Relaxed surfaces of GeNi2Zn3Cu2 (P4/mmm)

Miller indices refer to the conventional cell with roughly a = 2.9 Å, c = 11.2 Å. A slab's termination, or an adsorbate's site, needn't be the most stable one. Unless it was free, the lattice is the bulk crystal's, which may come from another functional.

A (110) slab (8 Cu, 4 Ge, 8 Ni and 12 Zn atoms), relaxed in r2SCAN+rVV10:
32
Lattice="4.1436 0 0 0 11.2196 0 0 0 20.3554" pbc="T T F"
Ge 0 0 6.814
Zn 0 2.752 7.049
Zn 0 8.467 7.049
Cu 2.072 4.144 7.123
Zn 0 5.61 7.054
Cu 2.072 7.075 7.123
Ni 2.072 1.287 7.169
Ni 2.072 9.932 7.169
Ge 2.072 0 9.118
Zn 2.072 2.746 9.139
Zn 2.072 5.61 9.122
Zn 2.072 8.473 9.139
Ni 0 1.273 9.167
Cu 0 4.157 9.187
Cu 0 7.062 9.187
Ni 0 9.946 9.167
Ge 0 0 11.237
Ni 2.072 1.273 11.188
Zn 0 2.746 11.216
Cu 2.072 4.157 11.168
Zn 0 5.61 11.234
Cu 2.072 7.062 11.168
Zn 0 8.473 11.216
Ni 2.072 9.946 11.188
Ni 0 1.287 13.186
Cu 0 4.144 13.233
Cu 0 7.075 13.233
Ni 0 9.932 13.186
Zn 2.072 2.752 13.307
Zn 2.072 5.61 13.302
Zn 2.072 8.467 13.307
Ge 2.072 0 13.541

A (110) slab with H added as an adsorbate (16 Cu, 8 Ge, 1 H, 16 Ni and 24 Zn atoms), relaxed in r2SCAN+rVV10 with the first 32 atoms held:
65
Lattice="8.2872 0 0 0 11.2196 0 0 0 20.3554" pbc="T T F"
Ge 0 0 5.564
Ge 4.144 0 5.564
Zn 0 2.752 5.799
Zn 4.144 2.752 5.799
Zn 0 5.61 5.804
Zn 4.144 5.61 5.804
Zn 0 8.467 5.799
Zn 4.144 8.467 5.799
Ni 2.072 1.287 5.919
Ni 6.215 1.287 5.919
Cu 2.072 4.144 5.873
Cu 6.215 4.144 5.873
Cu 2.072 7.075 5.873
Cu 6.215 7.075 5.873
Ni 2.072 9.932 5.919
Ni 6.215 9.932 5.919
Ge 2.072 0 7.868
Ge 6.215 0 7.868
Ni 0 1.273 7.917
Ni 4.144 1.273 7.917
Zn 2.072 2.746 7.889
Zn 6.215 2.746 7.889
Cu 0 4.157 7.937
Cu 4.144 4.157 7.937
Zn 2.072 5.61 7.872
Zn 6.215 5.61 7.872
Cu 0 7.062 7.937
Cu 4.144 7.062 7.937
Zn 2.072 8.473 7.889
Zn 6.215 8.473 7.889
Ni 0 9.946 7.917
Ni 4.144 9.946 7.917
Zn 0 2.734 9.92
Cu 2.065 4.144 9.936
Cu 6.223 4.144 9.936
Cu 2.068 7.067 9.914
Cu 6.219 7.067 9.914
Zn 4.144 8.482 9.945
Ni 2.069 9.952 9.922
Ni 6.219 9.952 9.922
Ge 0 0.019 9.996
Ni 2.07 1.282 9.95
Ni 6.217 1.282 9.95
Zn 4.144 2.742 9.96
Zn 0 5.601 9.991
Zn 4.144 5.61 9.974
Zn 0 8.487 9.969
Ge 4.144 11.215 9.982
Ni 4.144 1.268 11.939
Ni 4.144 9.915 11.927
Ni 0 9.969 11.937
Ni 0 1.35 11.994
Cu 0 4.112 11.974
Cu 4.144 4.161 11.983
Zn 2.077 5.622 12.029
Zn 6.21 5.622 12.029
Cu 0 7.087 11.972
Cu 4.144 7.107 11.956
Zn 2.065 8.478 12.043
Zn 6.223 8.478 12.043
Zn 2.129 2.744 12.051
Zn 6.158 2.744 12.051
Ge 2.079 11.203 12.286
Ge 6.208 11.203 12.286
H 0 2.681 12.909

A (110) slab with H added as an adsorbate (16 Cu, 8 Ge, 1 H, 16 Ni and 24 Zn atoms), relaxed in r2SCAN+rVV10 with the first 32 atoms held:
65
Lattice="8.2872 0 0 0 11.2196 0 0 0 20.3554" pbc="T T F"
Ge 0 0 5.564
Ge 4.144 0 5.564
Zn 0 2.752 5.799
Zn 4.144 2.752 5.799
Zn 0 5.61 5.804
Zn 4.144 5.61 5.804
Zn 0 8.467 5.799
Zn 4.144 8.467 5.799
Ni 2.072 1.287 5.919
Ni 6.215 1.287 5.919
Cu 2.072 4.144 5.873
Cu 6.215 4.144 5.873
Cu 2.072 7.075 5.873
Cu 6.215 7.075 5.873
Ni 2.072 9.932 5.919
Ni 6.215 9.932 5.919
Ge 2.072 0 7.868
Ge 6.215 0 7.868
Ni 0 1.273 7.917
Ni 4.144 1.273 7.917
Zn 2.072 2.746 7.889
Zn 6.215 2.746 7.889
Cu 0 4.157 7.937
Cu 4.144 4.157 7.937
Zn 2.072 5.61 7.872
Zn 6.215 5.61 7.872
Cu 0 7.062 7.937
Cu 4.144 7.062 7.937
Zn 2.072 8.473 7.889
Zn 6.215 8.473 7.889
Ni 0 9.946 7.917
Ni 4.144 9.946 7.917
Ni 2.095 1.271 9.92
Ni 6.245 1.274 9.923
Zn 4.169 2.735 9.941
Cu 2.096 4.162 9.934
Cu 6.244 4.15 9.937
Zn 0.02 5.61 9.926
Cu 2.096 7.057 9.933
Cu 6.243 7.069 9.937
Zn 4.169 8.484 9.94
Ni 2.095 9.948 9.92
Ni 6.244 9.945 9.923
Ge 0.023 -0.001 9.992
Ge 4.168 0 9.983
Zn 0.028 2.759 9.996
Zn 4.166 5.609 9.993
Zn 0.028 8.459 9.995
Ni 0.018 1.283 11.949
Ni 4.167 1.289 11.932
Ni 0.018 9.934 11.949
Ni 4.167 9.928 11.931
Zn 2.076 2.725 12.045
Cu 4.15 4.058 11.976
Cu 0.013 4.188 12.017
Zn 2.159 5.609 12.048
Zn 6.138 5.609 12.003
Cu 0.013 7.03 12.017
Cu 4.15 7.16 11.975
Zn 2.075 8.492 12.044
Zn 6.249 2.74 12.059
Zn 6.249 8.477 12.058
Ge 2.098 11.218 12.285
Ge 6.233 11.217 12.287
H 0.48 5.608 12.892

A (110) slab with H added as an adsorbate (16 Cu, 8 Ge, 1 H, 16 Ni and 24 Zn atoms), relaxed in r2SCAN+rVV10 with the first 32 atoms held:
65
Lattice="8.2872 0 0 0 11.2196 0 0 0 20.3554" pbc="T T F"
Ge 0 0 5.564
Ge 4.144 0 5.564
Zn 0 2.752 5.799
Zn 4.144 2.752 5.799
Zn 0 5.61 5.804
Zn 4.144 5.61 5.804
Zn 0 8.467 5.799
Zn 4.144 8.467 5.799
Ni 2.072 1.287 5.919
Ni 6.215 1.287 5.919
Cu 2.072 4.144 5.873
Cu 6.215 4.144 5.873
Cu 2.072 7.075 5.873
Cu 6.215 7.075 5.873
Ni 2.072 9.932 5.919
Ni 6.215 9.932 5.919
Ge 2.072 0 7.868
Ge 6.215 0 7.868
Ni 0 1.273 7.917
Ni 4.144 1.273 7.917
Zn 2.072 2.746 7.889
Zn 6.215 2.746 7.889
Cu 0 4.157 7.937
Cu 4.144 4.157 7.937
Zn 2.072 5.61 7.872
Zn 6.215 5.61 7.872
Cu 0 7.062 7.937
Cu 4.144 7.062 7.937
Zn 2.072 8.473 7.889
Zn 6.215 8.473 7.889
Ni 0 9.946 7.917
Ni 4.144 9.946 7.917
Ni 6.232 1.271 9.925
Cu 2.11 4.164 9.886
Cu 6.244 4.151 9.929
Cu 2.079 7.05 9.931
Cu 6.237 7.065 9.914
Zn 0.014 8.484 9.936
Ni 2.088 9.945 9.943
Ni 6.222 9.944 9.933
Ge 4.154 -0.001 9.98
Ni 2.079 1.278 9.953
Zn 4.164 2.739 9.961
Zn 0.031 2.756 9.984
Zn 0.024 5.593 10.01
Zn 4.167 5.614 9.976
Zn 4.153 8.47 9.964
Ge 0.012 11.211 9.972
Ni 0.005 1.243 11.92
Ni 4.155 1.285 11.937
Cu 4.213 4.145 11.943
Ni 0.008 9.908 11.926
Ni 4.148 9.933 11.932
Zn 2.111 2.73 12.048
Zn 6.254 5.625 12.038
Cu -0.001 7.141 11.954
Cu 4.155 7.064 11.983
Zn 6.243 2.727 12.051
Cu 0.026 4.119 12.05
Zn 2.083 5.639 12.059
Zn 2.093 8.469 12.068
Zn 6.204 8.474 12.057
Ge 2.08 11.204 12.297
Ge 6.223 11.208 12.281
H 1.359 4.169 13.021

A (110) slab (16 Cu, 8 Ge, 16 Ni and 24 Zn atoms), relaxed in HSE06+D4 with the first 32 atoms held:
64
Lattice="8.2872 0 0 0 11.2196 0 0 0 20.3554" pbc="T T F"
Ge 0 0 5.564
Ge 4.144 0 5.564
Zn 0 2.752 5.799
Zn 4.144 2.752 5.799
Zn 0 5.61 5.804
Zn 4.144 5.61 5.804
Zn 0 8.467 5.799
Zn 4.144 8.467 5.799
Ni 2.072 1.287 5.919
Ni 6.215 1.287 5.919
Cu 2.072 4.144 5.873
Cu 6.215 4.144 5.873
Cu 2.072 7.075 5.873
Cu 6.215 7.075 5.873
Ni 2.072 9.932 5.919
Ni 6.215 9.932 5.919
Ge 2.072 0 7.868
Ge 6.215 0 7.868
Ni 0 1.273 7.917
Ni 4.144 1.273 7.917
Zn 2.072 2.746 7.889
Zn 6.215 2.746 7.889
Cu 0 4.157 7.937
Cu 4.144 4.157 7.937
Zn 2.072 5.61 7.872
Zn 6.215 5.61 7.872
Cu 0 7.062 7.937
Cu 4.144 7.062 7.937
Zn 2.072 8.473 7.889
Zn 6.215 8.473 7.889
Ni 0 9.946 7.917
Ni 4.144 9.946 7.917
Ni 2.072 1.254 9.919
Ni 6.215 1.254 9.919
Cu 2.072 4.144 9.914
Cu 6.215 4.144 9.914
Cu 2.072 7.076 9.914
Cu 6.215 7.076 9.914
Ni 2.072 9.966 9.919
Ni 6.215 9.966 9.919
Ge 0 0 9.992
Ge 4.144 0 9.992
Zn 0 2.737 9.971
Zn 4.144 2.737 9.971
Zn 0 5.61 9.994
Zn 4.144 5.61 9.994
Zn 0 8.483 9.971
Zn 4.144 8.483 9.971
Ni 0 1.269 11.939
Ni 4.144 1.269 11.939
Ni 0 9.951 11.939
Ni 4.144 9.951 11.939
Cu 0 4.137 12.011
Cu 4.144 4.137 12.011
Cu 0 7.082 12.011
Cu 4.144 7.082 12.011
Zn 2.072 2.73 12.072
Zn 6.215 2.73 12.072
Zn 2.072 5.61 12.054
Zn 6.215 5.61 12.054
Zn 2.072 8.49 12.072
Zn 6.215 8.49 12.072
Ge 2.072 0 12.275
Ge 6.215 0 12.275

A (110) slab with H added as an adsorbate (16 Cu, 8 Ge, 1 H, 16 Ni and 24 Zn atoms), relaxed in HSE06+D4 with the first 32 atoms held:
65
Lattice="8.2872 0 0 0 11.2196 0 0 0 20.3554" pbc="T T F"
Ge 0 0 5.564
Ge 4.144 0 5.564
Zn 0 2.752 5.799
Zn 4.144 2.752 5.799
Zn 0 5.61 5.804
Zn 4.144 5.61 5.804
Zn 0 8.467 5.799
Zn 4.144 8.467 5.799
Ni 2.072 1.287 5.919
Ni 6.215 1.287 5.919
Cu 2.072 4.144 5.873
Cu 6.215 4.144 5.873
Cu 2.072 7.075 5.873
Cu 6.215 7.075 5.873
Ni 2.072 9.932 5.919
Ni 6.215 9.932 5.919
Ge 2.072 0 7.868
Ge 6.215 0 7.868
Ni 0 1.273 7.917
Ni 4.144 1.273 7.917
Zn 2.072 2.746 7.889
Zn 6.215 2.746 7.889
Cu 0 4.157 7.937
Cu 4.144 4.157 7.937
Zn 2.072 5.61 7.872
Zn 6.215 5.61 7.872
Cu 0 7.062 7.937
Cu 4.144 7.062 7.937
Zn 2.072 8.473 7.889
Zn 6.215 8.473 7.889
Ni 0 9.946 7.917
Ni 4.144 9.946 7.917
Ni 2.07 1.265 9.945
Ni 6.217 1.265 9.945
Zn 0 2.727 9.923
Cu 2.063 4.134 9.941
Cu 6.224 4.134 9.941
Cu 2.069 7.077 9.913
Cu 6.218 7.077 9.913
Ni 2.067 9.969 9.909
Ni 6.221 9.969 9.909
Ge 0 0.022 10.008
Zn 4.144 2.737 9.962
Zn 0 5.603 10.005
Zn 4.144 5.609 9.984
Zn 0 8.497 9.977
Zn 4.144 8.489 9.951
Ge 4.144 11.214 9.978
Ni 4.144 1.259 11.92
Ni 4.144 9.94 11.921
Ni 0 9.996 11.946
Ni 0 1.348 11.994
Cu 0 4.113 12.002
Cu 4.144 4.159 12.016
Zn 2.078 5.625 12.044
Zn 6.209 5.625 12.044
Cu 0 7.087 12.005
Cu 4.144 7.105 11.986
Zn 2.122 2.727 12.078
Zn 6.166 2.727 12.078
Zn 2.067 8.498 12.054
Zn 6.22 8.498 12.054
Ge 2.085 11.215 12.276
Ge 6.202 11.215 12.276
H 0 2.658 12.922
